Relaxed surfaces of BiSiBO5 (P31)

Miller indices refer to the conventional cell with roughly a = 6.8 Å, c = 6.7 Å. A slab's termination, or an adsorbate's site, needn't be the most stable one. Unless it was free, the lattice is the bulk crystal's, which may come from another functional.

A (11-20) slab (12 B, 12 Bi, 60 O and 12 Si atoms), relaxed in r2SCAN with the first 38 atoms held:
96
Lattice="6.665 0 0 0 11.7778 0 0 0 27.666" pbc="T T F"
O 4.238 10.666 11.454
O 4.553 1.16 11.616
O 2.016 4.935 11.633
O 0.11 6.679 11.594
Bi 2.223 2.42 11.781
Si 5.547 2.477 11.793
Bi 0.001 9.34 11.811
Si 3.325 9.322 11.756
O 4.473 3.639 12.032
O 4.47 8.257 12.143
B 4.616 11.699 12.46
Si 1.104 5.868 12.646
Bi 4.444 5.906 12.603
O 5.954 11.446 12.943
O 1.511 0.387 13.039
O 2.332 9.828 12.984
O 6.459 2.066 13.107
O 2.248 6.735 13.375
B 0.172 0.679 13.499
O 0.03 5.079 13.533
B 2.394 11.178 13.636
O 3.733 11.723 13.613
O 2.251 3.06 14.03
O 0.027 8.563 14.077
O 4.238 4.777 14.854
O 0.11 0.79 14.994
O 4.553 7.049 15.016
O 2.016 10.823 15.033
Si 3.325 3.433 15.156
Bi 0.001 3.452 15.211
Bi 2.223 8.309 15.181
Si 5.547 8.365 15.193
O 4.473 9.528 15.432
O 4.47 2.368 15.543
B 4.616 5.81 15.86
Bi 4.444 0.017 16.003
Si 1.104 11.757 16.046
O 5.954 5.557 16.343
O 2.095 3.041 7.362
O 0.201 8.577 7.402
O 4.221 4.775 8.114
Si 3.298 3.461 8.34
O 4.572 7.101 8.298
O 0.159 0.95 8.42
Bi 0.144 3.1 8.421
Si 5.614 8.365 8.386
Bi 2.198 8.569 8.416
O 4.572 9.598 8.531
O 2.144 10.804 8.457
O 4.364 2.264 8.64
B 4.671 5.825 9.013
Bi 4.3 0.011 9.186
Si 1.11 11.756 9.316
O 6.019 5.594 9.495
O 2.376 3.907 9.684
O 1.574 6.313 9.665
O 6.467 8.007 9.797
B 0.204 6.575 10.05
O 2.246 0.827 10.163
B 2.439 5.308 10.242
O 0.053 10.933 10.235
O 3.794 5.821 10.306
O 0.054 2.701 10.716
O 2.239 8.937 10.659
O 1.518 6.214 16.448
O 2.405 3.862 16.499
O 6.462 7.969 16.544
O 2.178 0.911 16.822
B 0.191 6.522 16.917
O 0.105 10.911 16.996
B 2.395 5.287 17.105
O 3.744 5.817 17.074
O 0.066 2.816 17.685
O 2.175 8.866 17.67
O 4.708 1.131 18.25
O 4.108 10.649 18.213
Bi 2.173 2.545 18.379
O 0.166 6.723 18.393
Bi 0.079 9.187 18.428
O 1.952 4.894 18.461
Si 3.317 9.29 18.735
Si 5.574 2.45 18.757
O 4.44 3.556 19.023
O 4.505 8.236 18.998
B 4.403 11.769 19.126
Bi 4.451 5.91 19.405
Si 1.099 5.88 19.541
O 3.226 0.35 19.926
O 5.551 11.39 19.947
O 6.482 1.813 20.011
O 2.406 9.888 20.002
O 2.338 6.675 20.165
B 6.568 0.456 20.265
B 2.253 11.241 20.258
O 6.584 5.213 20.362
O 1.063 11.694 20.76

A (10-10) slab (6 B, 6 Bi, 30 O and 6 Si atoms), relaxed in r2SCAN with the first 18 atoms held:
48
Lattice="6.665 0 0 0 6.7999 0 0 0 27.5084" pbc="T T F"
B 2.394 6.499 11.43
O 2.332 5.004 11.54
O 4.47 3.223 11.597
O 0.11 1.582 11.911
O 2.016 0.091 12.817
O 0.027 4.455 13.119
Si 1.104 1.405 13.227
Bi 4.444 1.417 13.171
O 2.248 2.521 13.425
O 4.473 5.968 13.81
Bi 2.223 4.787 14.202
Si 5.547 4.842 14.184
O 0.03 1.166 14.39
O 4.553 3.614 14.689
O 6.459 5.144 15.528
O 4.238 1.565 15.685
O 2.251 6.465 15.83
B 4.616 2.962 16.04
O 0.238 1.087 7.374
O 4.468 2.474 7.795
Si 5.627 1.438 8.239
Bi 2.531 1.5 8.365
O 4.534 0.268 8.859
O 6.365 1.835 9.711
O 2.338 3.076 9.847
O 4.378 4.957 9.871
B 4.661 6.384 10.135
O 1.562 0.328 10.407
B 0.192 0.79 10.618
Si 3.341 4.003 10.685
O 6.017 6.414 10.655
Bi 6.453 3.963 10.876
O 3.765 0.141 11.189
O 1.509 3.661 16.248
Bi 0.204 0.526 16.549
O 5.949 3.024 16.605
B 0.188 4.167 16.575
Si 3.315 0.588 16.652
O 3.71 3.519 17.056
O 2.222 1.603 17.327
B 2.319 3.099 17.343
O 4.39 6.593 17.556
O 0.22 5.11 17.694
O 1.933 3.496 18.668
Bi 4.18 4.927 18.974
Si 1.002 4.806 19.155
O 2.221 5.86 19.419
O 6.4 4.696 20.103

A (2-1-11) slab (12 B, 12 Bi, 60 O and 12 Si atoms), relaxed in r2SCAN with the first 49 atoms held:
96
Lattice="9.5216 0 0 2.2373 9.255 0 0 0 29.0186" pbc="T T F"
Si 11.528 9.046 11.533
Si 9.027 3.98 11.75
O 10.947 7.586 11.835
B 4.259 4.216 11.87
O 8.942 5.623 11.896
O 5.541 4.853 12.068
O 7.7 7.537 12.184
O 6.359 0.914 12.318
O 7.58 3.484 12.393
O 3.725 0.068 12.517
O 10.349 3.665 12.615
O 9.295 0.899 12.703
Si 7.518 9.069 12.792
Bi 2.099 1.674 13.013
B 6.556 4.396 13.001
B 8.209 6.36 12.963
O 3.613 3.849 13.173
Bi 1.813 5.819 13.317
O 4.052 7.083 13.287
O 7.164 5.568 13.589
O 9.13 6.763 14.002
O 6.012 3.517 14.074
Bi 7.659 1.614 14.3
O 7.941 8.88 14.378
Si 4.434 3.463 14.562
Si 4.17 7.652 14.779
O 1.848 0.04 14.924
O 3.853 2.003 14.864
B 8.924 7.888 14.898
O 10.206 8.525 15.097
O 0.606 1.954 15.212
O 1.502 4.586 15.347
O 2.724 7.156 15.421
O 8.39 3.74 15.546
O 5.493 7.337 15.643
O 4.439 4.571 15.731
Si 9.946 3.486 15.821
B 1.115 0.777 15.992
Bi 6.764 5.346 16.041
B 11.221 8.068 16.03
O 8.278 7.521 16.202
Bi 4.241 0.236 16.345
O 6.48 1.5 16.316
O 2.308 9.24 16.618
O 2.036 1.18 17.03
O 10.677 7.189 17.103
Bi 2.802 5.286 17.328
O 0.848 3.297 17.406
Si 9.1 7.135 17.59
O 7.03 8.898 7.389
Si 4.525 0.323 8.746
O 4.298 1.937 8.959
O 2.893 3.83 9.271
O 1.636 6.19 9.403
O 4.33 6.2 9.358
O 5.362 8.982 9.547
Si 2.98 5.369 9.697
O 5.76 0.037 9.826
B 3.548 2.73 9.873
Bi 9.532 7.376 10.04
O 8.34 0.19 10.261
B 2.288 0.48 10.293
Bi 6.825 1.935 10.342
O 8.883 3.294 10.332
O 2.376 1.792 10.572
O 4.394 3.086 11.024
O 3.586 8.935 11.017
Bi 5.144 7.019 11.133
O 3.268 5.272 11.399
Si 6.449 1.908 17.874
B 1.741 2.241 17.934
O 8.566 5.664 17.915
O 6.247 3.544 18.046
O 2.926 2.978 18.417
O 5.04 5.473 18.446
O 5.147 1.114 18.465
O 6.005 8.03 18.686
O 7.798 1.721 18.803
O 9.014 8.189 18.81
O 3.393 7.315 18.894
O 1.011 1.647 19.037
B 5.6 4.26 19.14
Bi 11.529 9.056 19.138
Si 4.91 6.938 19.214
Bi 8.723 3.769 19.343
B 3.549 2.831 19.659
O 4.656 3.538 19.923
O 6.682 4.697 20.104
Bi 7.431 8.757 20.097
Si 1.317 1.827 20.694
O 2.954 2.063 20.651
B 6.67 5.984 20.657
O 5.402 6.603 20.733
O 7.784 6.67 20.868
O 0.749 0.387 21.102
O 10.013 3.155 21.056

A (01-12) slab (12 B, 12 Bi, 60 O and 12 Si atoms), relaxed in r2SCAN with the first 39 atoms held:
96
Lattice="6.7999 0 0 0 13.5329 0 0 0 25.9077" pbc="T T F"
O 0.415 13.231 10.824
O 5.196 5.586 10.988
B 3.701 5.713 10.988
O 0.832 9.79 11.069
O 3.309 4.32 11.342
Si 6.247 6.781 11.453
Bi 2.805 13.518 11.479
B 6.061 0.154 11.581
O 3.186 9.065 11.572
O 0.879 3.905 11.844
O 5.235 8.043 11.788
O 3.24 6.627 12.009
O 5.218 12.577 12.137
Bi 5.413 3.216 12.204
Si 1.958 9.994 12.188
B 3.838 7.921 12.291
O 6.545 1.033 12.622
O 2.345 11.485 12.66
O 0.177 6.59 12.877
O 3.734 1.813 13.031
O 5.634 10.38 13.288
Bi 1.983 5.208 13.63
O 1.656 9.274 13.644
O 3.815 8.106 13.725
Si 5.394 11.921 13.65
O 1.796 0.461 13.888
B 0.301 0.588 13.888
O 4.232 4.665 13.969
O 6.709 12.728 14.242
Si 2.848 1.656 14.354
Bi 6.204 8.393 14.38
O 6.586 3.94 14.473
B 2.661 8.561 14.481
O 1.835 2.918 14.688
O 4.279 12.313 14.744
O 6.64 1.501 14.909
O 1.818 7.452 15.038
Si 5.358 4.869 15.088
Bi 2.013 11.624 15.104
O 3.391 13.046 7.246
O 2.177 6.436 7.749
O 5.869 6.74 7.785
Bi 2.478 1.463 7.928
O 3.714 4.524 7.987
Bi 5.753 4.6 7.963
O 2.094 10.752 8.055
O 4.465 1.848 8.167
O 0.342 9.226 8.256
B 0.787 10.545 8.458
Si 3.005 12.078 8.456
O 6.602 0.47 8.638
B 2.691 5.375 8.564
Si 6.166 7.962 8.761
Bi 2.625 8.076 9.012
O 0.043 11.56 9.004
O 1.648 4.502 9.214
O 4.816 8.736 9.174
O 1.902 13.146 9.153
Si 5.587 1.571 9.27
B 0.458 12.973 9.397
O 6.119 3.056 9.67
O 3.302 6.168 9.718
O 3.902 11.805 9.749
O 0.197 7.305 10.078
O 2.265 2.099 10.164
Si 1.92 3.65 10.601
O 5.105 0.934 10.721
Bi 5.437 10.323 10.913
B 0.493 2.847 15.171
O 3.004 9.541 15.417
O 5.776 6.385 15.573
O 3.483 1.202 15.802
O 2.627 5.365 16.248
O 0.548 10.206 16.215
O 5.088 9.228 16.315
O 5.077 4.093 16.516
O 0.526 3.102 16.57
Si 2.218 6.903 16.573
B 3.663 9.297 16.643
O 1.404 13.343 16.742
Bi 5.988 0.412 16.782
Si 2.732 0.61 17.202
O 3.298 7.969 17.184
Si 6.222 9.923 17.312
B 6.029 3.415 17.399
O 3.34 10.545 17.434
O 1.058 6.743 17.667
B 4.176 11.581 17.684
O 3.774 12.935 17.744
O 5.534 11.362 17.834
O 5.587 2.133 17.861
Bi 5.827 6.717 17.891
Bi 1.944 3.949 17.98
O 2.462 1.812 18.199
O 6.6 4.336 18.389
O 6.349 8.808 18.455
